Relaxed point defects in ZnBeGe2N4 (I-4)

Each is one defect in a periodic cell, named by the atoms that it adds and removes. Nearby atoms may have rearranged, and its site needn't be the most stable one. Unless it was free, the lattice is the bulk crystal's, which may come from another functional.

W in place of one Ge atom (Be10Ge19N40WZn10, charge -2), loosely relaxed in r2SCAN:
80
Lattice="4.3516 0 8.6477 -8.7032 4.3516 0 -4.3516 -8.7032 0" pbc="T T T"
Zn -8.722 -4.364 0.02
Zn -13.004 -4.326 0.034
Ge -6.585 -2.202 0.04
Ge -10.859 -2.149 0.008
Zn -8.717 -0.003 0.003
Ge -6.532 2.168 0.005
N -5.448 -7.506 1.146
N -3.261 -5.487 1.111
N -1.148 -3.174 1.106
N -3.258 -1.179 1.148
N -7.581 -5.535 1.155
N -9.795 -3.155 1.156
N -5.471 -3.175 1.174
N -7.644 -1.193 1.2
N -5.448 1.171 1.158
N -7.585 3.152 1.165
Be -4.336 -6.533 2.146
Ge -2.193 -4.343 2.142
Be -4.357 -2.171 2.147
Ge -6.538 -0.007 2.15
Ge -2.13 -0.02 2.147
Be -8.731 2.161 2.11
Be -4.328 2.182 2.144
Ge -6.525 -4.361 2.174
Ge -10.911 -4.317 2.173
Be -8.731 -2.167 2.175
N -3.394 -7.591 3.074
N -3.383 -3.281 3.148
N -9.722 -1.071 3.147
N -0.98 -1.14 3.081
N -7.732 1.066 3.141
N -5.293 3.296 3.093
N -5.352 -5.433 3.166
N -7.7 -3.274 3.16
N -5.342 -1.063 3.155
N -3.32 1.06 3.156
Zn -2.24 -6.588 4.306
Ge -4.35 -4.368 4.322
Ge -8.704 -4.344 4.321
Ge -0.055 -4.341 4.325
Zn -6.526 -2.165 4.32
Zn -2.159 -2.182 4.302
Ge -4.322 -0.005 4.316
Zn -6.474 2.118 4.25
Zn -2.108 2.115 4.359
W 0.156 -0.323 4.577
N 1.739 -0.681 5.295
N -7.62 -5.352 5.474
N -3.321 -5.388 5.488
N -1.235 -3.516 5.483
N -5.43 -3.367 5.479
N -9.641 -3.228 5.484
N -3.287 -1.015 5.487
N -7.591 -0.925 5.46
N -5.388 1.001 5.471
N -1.113 0.931 5.614
Ge -0.217 -2.088 6.307
Be -6.551 0.084 6.447
Ge -4.381 -6.563 6.48
Be -6.526 -4.351 6.488
Be -2.229 -4.418 6.477
Ge -4.364 -2.182 6.483
Ge -8.626 -2.09 6.496
Be 2.377 0.142 6.523
Ge -4.351 2.199 6.49
Be -2.21 -0.011 6.556
N 1.121 -3.148 7.375
N -5.541 -5.456 7.501
N -1.174 -5.445 7.492
N -3.209 -3.27 7.496
N -7.49 -3.221 7.491
N -5.541 -1.083 7.463
N 3.23 -1.065 7.529
N -3.207 1.114 7.508
N 1.204 1.11 7.492
N -1.304 -1.108 7.583
Ge -2.159 -6.522 8.645
Zn 0.006 -4.271 8.588
Ge 2.132 -2.151 8.584
Zn -0.012 -0.029 8.61

W in place of one Ge atom (Be10Ge19N40WZn10, charge -1, atomic moments summing to 0.9 μB), loosely relaxed in r2SCAN:
80
Lattice="4.3516 0 8.6477 -8.7032 4.3516 0 -4.3516 -8.7032 0" pbc="T T T"
Ge -6.478 -6.497 0.043
Zn -13.036 -4.352 0.015
Zn -4.333 -4.34 0.021
Ge -10.882 -2.189 0.012
Ge -6.542 -2.182 0.025
Ge -2.16 -2.176 0.009
Zn -8.729 -0.03 0.019
N -9.791 -3.192 1.145
N -3.249 -1.182 1.142
N -5.454 1.177 1.14
N -7.551 3.145 1.108
N -5.414 -7.498 1.185
N -7.587 -5.525 1.19
N -3.231 -5.52 1.164
N -5.457 -3.17 1.176
N -1.095 -3.18 1.159
N -7.604 -1.186 1.181
Ge -10.899 -4.357 2.143
Ge -2.143 -0.016 2.149
Be -8.685 2.187 2.131
Be -4.366 2.163 2.147
Be -4.322 -6.506 2.151
Ge -6.524 -4.341 2.185
Ge -2.166 -4.338 2.167
Be -8.705 -2.178 2.163
Be -4.343 -2.162 2.153
Ge -6.525 0.014 2.154
N -3.354 -7.585 3.101
N -3.347 -3.249 3.142
N -5.359 -1.074 3.15
N -0.919 -1.07 3.079
N -3.393 1.05 3.106
N -5.322 -5.413 3.182
N -7.718 -3.277 3.173
N -9.678 -1.06 3.157
N -7.694 1.087 3.16
N -5.368 3.286 3.169
Zn -6.591 -6.486 4.26
Zn -2.174 -6.518 4.315
Ge -8.724 -4.346 4.332
Ge -4.3 -4.328 4.332
Ge 0.01 -4.332 4.323
Zn -6.527 -2.175 4.326
Zn -2.118 -2.119 4.291
Ge -4.356 -0.015 4.314
Zn -6.568 2.221 4.353
W -0.094 0.237 4.561
N -1.639 0.684 5.312
N -7.654 -5.356 5.481
N -3.12 -5.175 5.474
N -5.456 -3.406 5.474
N -9.766 -3.344 5.503
N -1.032 -3.312 5.483
N -3.388 -1.105 5.477
N -7.627 -0.985 5.485
N -5.432 0.994 5.475
N 1.087 -0.956 5.617
Ge -4.113 -6.58 6.317
Be -6.501 -4.416 6.458
Be -2.128 -4.275 6.484
Ge -8.69 -2.166 6.498
Ge -4.41 -2.243 6.498
Ge 0.011 -2.173 6.524
Be -2.367 -0.133 6.528
Be -6.529 -0.001 6.488
Ge -4.354 2.154 6.488
Be 2.218 0.022 6.568
N -5.457 -5.545 7.378
N -1.15 -5.426 7.499
N -7.508 -3.261 7.482
N 1.198 -3.253 7.503
N -3.176 -3.247 7.509
N -5.551 -1.122 7.488
N -1.212 -1.114 7.503
N 3.204 -1.114 7.506
N -3.219 1.066 7.51
N 1.283 1.116 7.571
Zn -4.359 -4.418 8.608
Zn 0.016 0.02 8.621
Ge -2.128 2.15 8.572

W in place of one Ge atom (Be10Ge19N40WZn10, charge +1, atomic moments summing to 0.9 μB), loosely relaxed in r2SCAN:
80
Lattice="4.3516 0 8.6477 -8.7032 4.3516 0 -4.3516 -8.7032 0" pbc="T T T"
Zn -4.354 -4.356 0.003
Zn -13.041 -4.348 0
Ge -6.53 -2.183 0.004
N -3.239 -5.534 1.147
N -9.785 -3.157 1.139
N -1.1 -3.181 1.15
N -3.265 -1.193 1.131
N -5.458 -7.517 1.151
N -7.592 -5.536 1.164
N -5.456 -3.174 1.161
N -7.593 -1.185 1.163
N -5.45 1.182 1.158
N -7.589 3.162 1.155
Be -4.36 -6.49 2.115
Ge -10.823 -4.368 2.108
Ge -2.226 0.015 2.105
Be -8.684 2.134 2.112
Ge -2.174 -4.355 2.151
Ge -6.527 -4.349 2.161
Be -8.697 -2.172 2.157
Be -4.358 -2.175 2.152
Ge -6.519 -0.003 2.154
Be -4.349 2.177 2.156
N -3.334 -7.631 3.09
N -1.016 -1.075 3.084
N -5.335 -5.424 3.155
N -7.707 -3.279 3.158
N -3.347 -3.272 3.151
N -9.702 -1.078 3.157
N -5.341 -1.07 3.157
N -7.708 1.074 3.151
N -3.355 1.076 3.159
N -5.34 3.279 3.163
Zn -6.527 -6.518 4.311
Zn -2.161 -6.527 4.33
Ge -8.69 -4.352 4.322
Ge -4.346 -4.344 4.314
Zn -6.522 -2.176 4.32
Zn -2.18 -2.18 4.324
Ge -8.696 -0.007 4.312
Ge -4.353 0.001 4.32
W -0.002 -0.003 4.319
Zn -6.52 2.17 4.312
N -7.621 -5.352 5.483
N -3.275 -5.345 5.473
N -9.769 -3.367 5.486
N -5.417 -3.364 5.479
N -1.068 -3.362 5.471
N -7.628 -0.993 5.477
N -3.277 -0.989 5.48
N -5.424 1 5.481
N 1.082 -1.011 5.553
N -1.078 1.011 5.555
Ge -4.335 -6.475 6.526
Be -6.527 -4.342 6.484
Be -2.173 -4.347 6.476
Ge -8.696 -2.171 6.479
Ge -4.35 -2.181 6.477
Ge -0.013 -2.228 6.525
Be -6.524 -0.005 6.479
Be -2.216 -0.018 6.522
Be 2.219 0.02 6.526
Ge -4.348 2.176 6.484
N -5.536 -5.432 7.5
N -1.178 -5.449 7.471
N 1.194 -3.269 7.494
N -7.521 -3.243 7.479
N -3.162 -3.247 7.473
N -5.525 -1.104 7.469
N -1.187 -1.114 7.481
N 3.184 -1.104 7.492
N -3.174 1.104 7.49
N 1.189 1.116 7.485
Ge -2.167 -6.511 8.641
Zn -4.327 -4.344 8.646
Ge -6.518 -2.171 8.63
Ge 2.185 -2.184 8.641
Zn -4.347 -0.012 8.642
Zn -0.009 0.007 8.627
Ge -2.168 2.17 8.641

Ni in place of one Ge atom (Be10Ge19N40NiZn10, charge -2, atomic moments summing to 1.8 μB), loosely relaxed in r2SCAN:
80
Lattice="4.3516 0 8.6477 -8.7032 4.3516 0 -4.3516 -8.7032 0" pbc="T T T"
Zn -4.348 -4.352 0.007
Ge -10.887 -2.183 0.011
Ge -6.528 -2.18 0
Ge -2.171 -2.167 0.005
Zn -8.703 -0.002 0
Zn -0.003 0.001 0.015
N -5.462 1.193 1.145
N -5.448 -7.504 1.18
N -7.593 -5.541 1.155
N -3.249 -5.536 1.177
N -9.812 -3.169 1.173
N -5.461 -3.174 1.167
N -1.107 -3.178 1.161
N -7.597 -1.186 1.165
N -3.251 -1.18 1.159
N -7.608 3.158 1.177
Ge -6.523 0.014 2.142
Be -4.354 2.179 2.144
Be -4.36 -6.528 2.186
Ge -10.898 -4.352 2.167
Ge -6.522 -4.373 2.163
Ge -2.183 -4.346 2.173
Be -8.71 -2.179 2.162
Be -4.352 -2.169 2.153
Be -0.003 -2.171 2.157
Ge -2.174 0.008 2.157
N -3.37 -3.258 3.136
N -0.994 -1.085 3.138
N -3.366 -7.634 3.183
N -5.339 -5.418 3.185
N -7.707 -3.286 3.152
N -9.694 -1.069 3.161
N -5.356 -1.064 3.151
N -7.703 1.072 3.155
N -3.367 1.077 3.154
N -5.347 3.283 3.156
Ge -8.703 -4.352 4.321
Ge -0.001 -4.343 4.321
Zn -6.53 -2.176 4.317
Zn -2.175 -2.172 4.315
Ge -4.346 -0.006 4.317
Zn -6.524 2.179 4.323
Zn -2.214 -6.509 4.372
Ge -4.318 -4.347 4.356
Ge -0.038 -0.002 4.353
Zn -2.139 2.151 4.374
N -7.645 -5.351 5.479
N -3.179 -5.222 5.465
N -9.761 -3.355 5.479
N -5.449 -3.357 5.482
N -1.038 -3.322 5.482
N -7.633 -0.987 5.483
N -3.315 -1.029 5.482
N 1.093 -0.993 5.482
N -1.167 0.873 5.475
N -5.422 0.982 5.483
Ni -4.35 -6.521 6.406
Ge -0.016 -6.513 6.487
Be -6.531 -4.367 6.507
Be -2.177 -4.329 6.464
Ge -4.375 -2.197 6.488
Ge 0.018 -2.152 6.489
Be -6.53 0.002 6.488
Be -2.18 -0.018 6.464
Be 2.171 0.024 6.507
Ge -4.34 2.162 6.488
N -5.599 -5.393 7.489
N -1.173 -5.431 7.488
N -7.548 -3.227 7.492
N -3.178 -3.234 7.495
N 1.188 -3.243 7.492
N -5.546 -1.108 7.492
N -1.182 -1.115 7.494
N 3.192 -1.12 7.488
N -3.178 1.086 7.49
N 1.249 1.052 7.491
Ge -2.192 -6.552 8.608
Zn -4.366 -4.396 8.604
Zn 0.014 0.05 8.594
Ge -2.158 2.211 8.603

Ni in place of one Ge atom (Be10Ge19N40NiZn10, atomic moments summing to 1.8 μB), loosely relaxed in r2SCAN:
80
Lattice="4.3516 0 8.6477 -8.7032 4.3516 0 -4.3516 -8.7032 0" pbc="T T T"
Ge -6.524 -6.519 0.004
Zn -4.355 -4.351 -0.001
Zn -8.706 -4.35 0.01
Ge -6.532 -2.181 0.009
Zn -4.343 -0.002 0.003
N -7.602 3.151 1.148
N -5.447 -7.511 1.151
N -7.597 -5.533 1.17
N -3.245 -5.531 1.153
N -9.822 -3.174 1.166
N -5.454 -3.169 1.168
N -1.099 -3.181 1.15
N -7.603 -1.188 1.169
N -3.233 -1.186 1.164
N -5.454 1.178 1.164
Be -8.69 2.161 2.146
Be -4.361 -6.52 2.15
Ge -10.911 -4.359 2.161
Ge -2.175 -4.354 2.156
Ge -6.527 -4.348 2.168
Be -8.715 -2.179 2.167
Be -4.344 -2.17 2.164
Ge -6.527 -0.004 2.164
Ge -2.144 0.001 2.157
Be -4.352 2.175 2.164
N -3.404 -7.614 3.127
N -0.949 -1.093 3.123
N -5.341 -5.415 3.162
N -7.713 -3.279 3.161
N -3.34 -3.269 3.162
N -9.713 -1.082 3.168
N -5.341 -1.071 3.161
N -7.711 1.063 3.16
N -3.336 1.069 3.161
N -5.364 3.279 3.163
Zn -2.213 -6.56 4.315
Ge -8.706 -4.357 4.318
Ge -0.008 -4.357 4.324
Ge -4.34 -4.346 4.321
Zn -6.526 -2.175 4.325
Zn -2.137 -2.147 4.314
Ge -4.345 0.002 4.318
Ni -0.007 -0.002 4.321
Zn -2.131 2.147 4.33
Zn -6.57 2.203 4.333
N -7.622 -5.357 5.472
N -3.271 -5.342 5.484
N -9.78 -3.367 5.481
N -5.415 -3.36 5.483
N -1.078 -3.363 5.487
N -7.637 -0.996 5.484
N -3.272 -0.991 5.481
N 1.035 -0.992 5.52
N -5.43 0.998 5.474
N -1.034 0.992 5.523
Ge -4.332 -6.519 6.495
Ge -0.009 -6.531 6.479
Be -6.525 -4.35 6.479
Be -2.177 -4.35 6.484
Ge -4.345 -2.175 6.48
Ge -0.016 -2.183 6.496
Be -6.535 0.001 6.481
Be -2.154 -0.016 6.488
Be 2.154 0.016 6.488
Ge -4.351 2.174 6.475
N -1.183 -5.453 7.48
N -5.529 -5.447 7.486
N 1.18 -3.254 7.487
N -7.525 -3.247 7.477
N -3.173 -3.248 7.49
N -5.529 -1.105 7.477
N -1.186 -1.11 7.501
N 3.167 -1.107 7.473
N -3.162 1.106 7.474
N 1.189 1.111 7.498
Ge -6.529 -2.176 8.641
Ge 2.18 -2.183 8.643
Zn -4.341 -0.005 8.639
Ge -2.165 2.172 8.641
Zn -4.35 4.348 8.642

Ni in place of one Ge atom (Be10Ge19N40NiZn10, charge +2), relaxed in r2SCAN:
80
Lattice="4.3516 0 8.6477 -8.7032 4.3516 0 -4.3516 -8.7032 0" pbc="T T T"
Zn -8.7 -4.356 0.003
Zn -4.354 -4.351 -0.001
Ge -10.887 -2.18 -0.001
Ge -6.531 -2.183 0.009
Zn -4.351 0.004 0.001
N -5.449 -7.513 1.16
N -7.597 -5.536 1.167
N -3.251 -5.544 1.174
N -9.83 -3.186 1.173
N -5.448 -3.168 1.164
N -1.101 -3.16 1.161
N -7.604 -1.186 1.164
N -3.234 -1.177 1.167
N -5.454 1.179 1.165
N -7.606 3.149 1.151
Be -8.651 2.143 2.14
Be -4.398 -6.504 2.155
Ge -10.871 -4.402 2.156
Ge -2.177 -4.354 2.159
Ge -6.525 -4.345 2.161
Be -8.703 -2.187 2.164
Be -4.352 -2.164 2.165
Ge -6.524 -0.01 2.16
Ge -2.185 0.036 2.151
Be -4.349 2.173 2.16
N -3.395 -7.685 3.19
N -5.339 -5.416 3.168
N -7.707 -3.281 3.156
N -3.338 -3.261 3.162
N -9.715 -1.089 3.163
N -5.343 -1.071 3.161
N -0.961 -1.043 3.169
N -7.713 1.062 3.161
N -3.349 1.079 3.175
N -5.349 3.264 3.176
Zn -6.506 -6.533 4.321
Zn -2.182 -6.548 4.324
Ge -8.688 -4.356 4.316
Ge -4.344 -4.336 4.324
Zn -6.526 -2.176 4.323
Zn -2.167 -2.16 4.328
Ge -8.705 -0.014 4.324
Ge -4.36 0.001 4.32
Ni -0.02 -0.005 4.323
Zn -6.548 2.179 4.321
N -7.615 -5.359 5.478
N -3.269 -5.35 5.469
N -9.764 -3.362 5.475
N -5.42 -3.361 5.488
N -1.078 -3.355 5.472
N -7.63 -0.992 5.485
N -3.286 -0.992 5.483
N 1.04 -0.955 5.465
N -5.437 1.002 5.481
N -1.038 0.965 5.48
Ge -4.31 -6.517 6.493
Be -6.522 -4.35 6.477
Be -2.174 -4.349 6.487
Ge -8.695 -2.174 6.48
Ge -4.361 -2.177 6.487
Ge -0.033 -2.183 6.491
Be -2.194 -0.055 6.494
Be -6.538 0.004 6.483
Be 2.203 0.057 6.49
Ge -4.352 2.176 6.472
N -5.524 -5.466 7.477
N -1.179 -5.453 7.477
N -7.523 -3.254 7.482
N -3.178 -3.247 7.49
N 1.177 -3.233 7.478
N -5.539 -1.1 7.492
N -1.189 -1.102 7.488
N 3.162 -1.097 7.463
N -3.166 1.102 7.471
N 1.196 1.101 7.487
Ge -2.168 -6.512 8.646
Zn -8.701 -4.351 8.642
Ge 2.177 -2.166 8.641
Zn -4.344 -0.005 8.644
Ge -2.162 2.159 8.636

Ni in place of one Ge atom (Be10Ge19N40NiZn10, charge -4), loosely relaxed in r2SCAN:
80
Lattice="4.3516 0 8.6477 -8.7032 4.3516 0 -4.3516 -8.7032 0" pbc="T T T"
Zn -4.361 -4.362 0.004
Ge -10.895 -2.207 0.008
Ge -6.529 -2.187 0.008
Ge -2.176 -2.153 0.004
Zn -8.699 0.004 0.001
Zn -0.017 0 0.03
N -7.595 3.109 1.146
N -5.481 -7.463 1.151
N -7.607 -5.532 1.246
N -3.249 -5.537 1.17
N -9.81 -3.168 1.18
N -5.464 -3.181 1.177
N -1.12 -3.189 1.158
N -7.598 -1.187 1.171
N -3.26 -1.185 1.169
N -5.459 1.182 1.229
Ge -10.916 -4.378 2.131
Ge -2.165 0.03 2.134
Be -8.699 2.188 2.141
Be -4.383 -6.54 2.171
Ge -6.514 -4.381 2.198
Ge -2.196 -4.354 2.186
Be -8.725 -2.183 2.166
Be -4.344 -2.18 2.16
Ge -6.529 0.007 2.169
Be -4.352 2.173 2.19
N -3.382 -3.269 3.146
N -0.986 -1.079 3.126
N -3.368 -7.65 3.163
N -5.321 -5.422 3.198
N -7.709 -3.27 3.162
N -9.705 -1.085 3.161
N -5.354 -1.084 3.161
N -7.73 1.058 3.163
N -3.358 1.07 3.172
N -5.367 3.283 3.163
Ge -8.708 -4.356 4.306
Ge -0.032 -4.349 4.326
Zn -6.539 -2.168 4.326
Zn -2.171 -2.169 4.297
Ge -4.334 -0.019 4.316
Zn -6.526 2.15 4.314
Zn -2.27 -6.533 4.401
Ge -4.304 -4.395 4.402
Ge -0.045 0.027 4.373
Zn -2.092 2.147 4.41
N -7.653 -5.354 5.458
N -3.193 -5.263 5.497
N -9.758 -3.364 5.462
N -5.451 -3.34 5.468
N -1.055 -3.321 5.486
N -7.652 -0.984 5.486
N -3.31 -1.041 5.483
N 1.095 -1.027 5.453
N -1.139 0.892 5.497
N -5.417 0.964 5.483
Ge -0.059 -6.501 6.495
Be -2.216 -4.36 6.468
Be -6.581 -4.319 6.484
Ge -4.378 -2.201 6.492
Ge 0.017 -2.155 6.484
Be 2.226 -0.053 6.475
Be -6.536 -0.004 6.49
Be -2.139 0.001 6.463
Ge -4.305 2.135 6.485
Ni -4.336 -6.545 6.988
N -1.196 -5.411 7.485
N -5.717 -5.22 7.488
N -7.591 -3.202 7.483
N -3.184 -3.226 7.503
N 1.188 -3.247 7.493
N -5.554 -1.112 7.497
N -1.182 -1.138 7.498
N 1.381 0.839 7.489
N -3.16 1.053 7.481
N -5.471 3.185 7.476
Ge -2.35 -6.517 8.519
Ge -2.028 2.17 8.526
Zn -4.336 -4.452 8.584
Zn -0.025 0.096 8.565

Ni in place of one Ge atom (Be10Ge19N40NiZn10, charge -3, atomic moments summing to 1 μB), loosely relaxed in r2SCAN:
80
Lattice="4.3516 0 8.6477 -8.7032 4.3516 0 -4.3516 -8.7032 0" pbc="T T T"
Zn -4.343 -4.353 0.008
Ge -10.889 -2.188 0.011
Ge -6.527 -2.183 0.002
Ge -2.166 -2.163 0.007
Zn -8.708 -0.001 0.005
Zn -0.003 0 0.018
N -7.59 -5.549 1.145
N -5.458 1.199 1.134
N -5.44 -7.499 1.186
N -3.247 -5.537 1.178
N -9.812 -3.171 1.174
N -5.461 -3.178 1.166
N -1.111 -3.181 1.168
N -7.594 -1.184 1.165
N -3.249 -1.18 1.161
N -7.611 3.151 1.182
Ge -6.517 0.022 2.133
Be -4.348 2.175 2.138
Be -4.361 -6.532 2.191
Ge -10.904 -4.354 2.166
Ge -6.518 -4.386 2.16
Ge -2.19 -4.349 2.184
Be -8.713 -2.179 2.161
Be -4.347 -2.174 2.153
Be -0.003 -2.164 2.161
Ge -2.165 0.011 2.16
N -7.702 -3.289 3.143
N -3.38 -3.265 3.143
N -5.354 -1.062 3.144
N -0.986 -1.081 3.143
N -5.345 3.28 3.149
N -3.363 -7.634 3.186
N -5.337 -5.422 3.186
N -9.692 -1.074 3.159
N -7.7 1.07 3.152
N -3.365 1.08 3.15
Ge -8.7 -4.355 4.311
Ge -0.005 -4.343 4.317
Zn -6.53 -2.174 4.307
Zn -2.175 -2.174 4.31
Ge -4.339 -0.007 4.311
Zn -6.52 2.177 4.318
Zn -2.24 -6.513 4.401
Ge -4.319 -4.375 4.391
Ge -0.037 0.021 4.382
Zn -2.109 2.152 4.405
N -7.652 -5.353 5.47
N -3.16 -5.211 5.483
N -9.751 -3.357 5.467
N -5.463 -3.35 5.479
N -1.031 -3.317 5.481
N -7.632 -0.984 5.476
N -3.321 -1.037 5.481
N 1.106 -1.002 5.48
N -1.186 0.854 5.489
N -5.418 0.976 5.478
Ni -4.357 -6.521 6.474
Ge -0.026 -6.504 6.481
Be -6.558 -4.354 6.499
Be -2.179 -4.328 6.469
Ge -4.381 -2.203 6.485
Ge 0.026 -2.149 6.488
Be -6.528 0.001 6.486
Be -2.178 -0.025 6.468
Be 2.199 0.01 6.5
Ge -4.328 2.15 6.484
N -1.172 -5.419 7.487
N -5.663 -5.332 7.481
N -7.569 -3.208 7.493
N -3.182 -3.23 7.501
N 1.195 -3.244 7.493
N -5.548 -1.109 7.493
N -1.177 -1.125 7.499
N 1.317 0.993 7.484
N -3.177 1.071 7.491
N -5.489 3.212 7.488
Ge -2.192 -6.566 8.586
Zn -4.37 -4.42 8.581
Zn 0.02 0.071 8.564
Ge -2.151 2.222 8.578

Ni in place of one Ge atom (Be10Ge19N40NiZn10, charge -1, atomic moments summing to 2.7 μB), relaxed in r2SCAN:
80
Lattice="4.3516 0 8.6477 -8.7032 4.3516 0 -4.3516 -8.7032 0" pbc="T T T"
Zn -4.352 -4.352 0.001
Ge -10.881 -2.178 0.002
Ge -2.176 -2.17 0.001
Zn -8.703 0.003 0
Zn -0.002 0 0.006
N -5.449 -7.513 1.171
N -7.595 -5.54 1.156
N -3.247 -5.536 1.166
N -9.808 -3.17 1.163
N -5.46 -3.17 1.162
N -1.111 -3.173 1.163
N -7.597 -1.184 1.162
N -3.249 -1.178 1.16
N -5.46 1.189 1.153
N -7.606 3.163 1.172
Be -4.356 -6.525 2.171
Ge -10.889 -4.35 2.163
Ge -6.525 -4.362 2.159
Ge -2.184 -4.35 2.168
Be -8.706 -2.178 2.16
Be -4.355 -2.172 2.158
Be -0.004 -2.173 2.16
Ge -6.527 0.009 2.151
Ge -2.173 0.006 2.159
Be -4.353 2.181 2.152
N -3.359 -7.629 3.167
N -5.346 -5.421 3.168
N -7.707 -3.282 3.154
N -3.368 -3.27 3.15
N -9.701 -1.073 3.162
N -5.351 -1.065 3.156
N -0.993 -1.075 3.151
N -7.708 1.072 3.157
N -3.359 1.077 3.157
N -5.347 3.283 3.158
Ge -8.702 -4.352 4.321
Ge -4.339 -4.359 4.339
Ge -0.002 -4.35 4.32
Zn -6.528 -2.175 4.319
Zn -2.176 -2.174 4.316
Ge -4.348 0.001 4.319
Ge -0.014 0.008 4.337
Zn -6.527 2.179 4.322
Zn -2.2 -6.521 4.354
Zn -2.151 2.165 4.351
N -7.637 -5.346 5.481
N -3.246 -5.303 5.478
N -9.767 -3.36 5.482
N -5.432 -3.356 5.482
N -1.062 -3.349 5.482
N -7.635 -0.991 5.484
N -3.293 -1.004 5.482
N 1.077 -0.996 5.482
N -1.108 0.948 5.477
N -5.423 0.988 5.484
Ni -4.358 -6.525 6.486
Ge -0.01 -6.522 6.486
Be -6.527 -4.357 6.493
Be -2.191 -4.356 6.473
Ge -4.361 -2.182 6.485
Ge 0.003 -2.167 6.485
Be -6.531 0.002 6.485
Be -2.169 0.008 6.472
Be 2.167 0.014 6.493
Ge -4.345 2.171 6.483
N -5.577 -5.411 7.493
N -1.179 -5.444 7.485
N -7.535 -3.236 7.489
N -3.174 -3.24 7.486
N 1.182 -3.244 7.487
N -5.538 -1.102 7.486
N -1.184 -1.108 7.485
N 3.18 -1.113 7.485
N -3.175 1.1 7.487
N 1.223 1.071 7.491
Ge -2.181 -6.542 8.628
Zn -4.356 -4.374 8.623
Ge -2.176 -2.177 8.644
Zn 0.005 0.027 8.618
Ge -2.168 2.196 8.628

Ni in place of one Ge atom (Be10Ge19N40NiZn10, charge +1, atomic moments summing to 0.9 μB), relaxed in r2SCAN:
80
Lattice="4.3516 0 8.6477 -8.7032 4.3516 0 -4.3516 -8.7032 0" pbc="T T T"
Zn -8.702 -4.356 0.001
Zn -4.354 -4.35 0.001
Ge -6.536 -2.185 0.016
Zn -4.35 0 0.004
N -5.449 -7.506 1.145
N -7.598 3.15 1.139
N -7.597 -5.535 1.168
N -3.245 -5.537 1.164
N -9.818 -3.179 1.163
N -5.452 -3.171 1.172
N -1.101 -3.165 1.164
N -7.606 -1.186 1.172
N -3.234 -1.179 1.168
N -5.457 1.178 1.164
Be -4.375 -6.521 2.144
Ge -10.882 -4.384 2.141
Ge -2.171 0.034 2.143
Be -8.668 2.167 2.14
Ge -6.525 -4.352 2.171
Ge -2.177 -4.353 2.162
Be -8.71 -2.183 2.167
Be -4.35 -2.165 2.168
Ge -6.531 -0.003 2.167
Be -4.353 2.175 2.161
N -3.406 -7.671 3.129
N -0.951 -1.033 3.132
N -5.334 -5.421 3.167
N -7.71 -3.283 3.161
N -3.335 -3.259 3.168
N -9.721 -1.092 3.171
N -5.345 -1.068 3.162
N -7.719 1.07 3.163
N -3.345 1.079 3.166
N -5.359 3.272 3.168
Zn -2.207 -6.573 4.318
Ge -8.694 -4.363 4.317
Ge -0.01 -4.359 4.326
Ge -4.339 -4.344 4.325
Zn -6.526 -2.175 4.325
Zn -2.141 -2.134 4.316
Ge -4.356 0.008 4.319
Ni 0.002 -0.005 4.321
Zn -2.132 2.145 4.329
Zn -6.568 2.204 4.329
N -7.613 -5.365 5.473
N -3.27 -5.358 5.476
N -9.771 -3.372 5.479
N -5.416 -3.362 5.485
N -1.077 -3.349 5.478
N -7.636 -0.992 5.484
N -3.284 -0.991 5.48
N 1.034 -0.956 5.518
N -1.04 0.943 5.514
N -5.441 1.007 5.475
Ge -4.32 -6.534 6.494
Be -6.52 -4.353 6.476
Be -2.175 -4.347 6.484
Ge -8.703 -2.178 6.476
Ge -4.354 -2.175 6.485
Ge -0.027 -2.177 6.504
Be -6.539 0.005 6.482
Be -2.18 -0.041 6.498
Be 2.183 0.032 6.5
Ge -4.351 2.174 6.473
N -5.524 -5.467 7.473
N -1.178 -5.45 7.475
N -7.521 -3.25 7.476
N -3.175 -3.248 7.488
N 1.179 -3.24 7.486
N -5.535 -1.099 7.483
N -1.194 -1.109 7.505
N 3.171 -1.104 7.472
N -3.167 1.099 7.471
N 1.195 1.103 7.498
Ge -2.17 -6.509 8.644
Zn -8.699 -4.351 8.64
Ge -6.529 -2.178 8.641
Ge 2.18 -2.171 8.644
Zn -4.346 -0.004 8.646
Ge -2.164 2.16 8.632
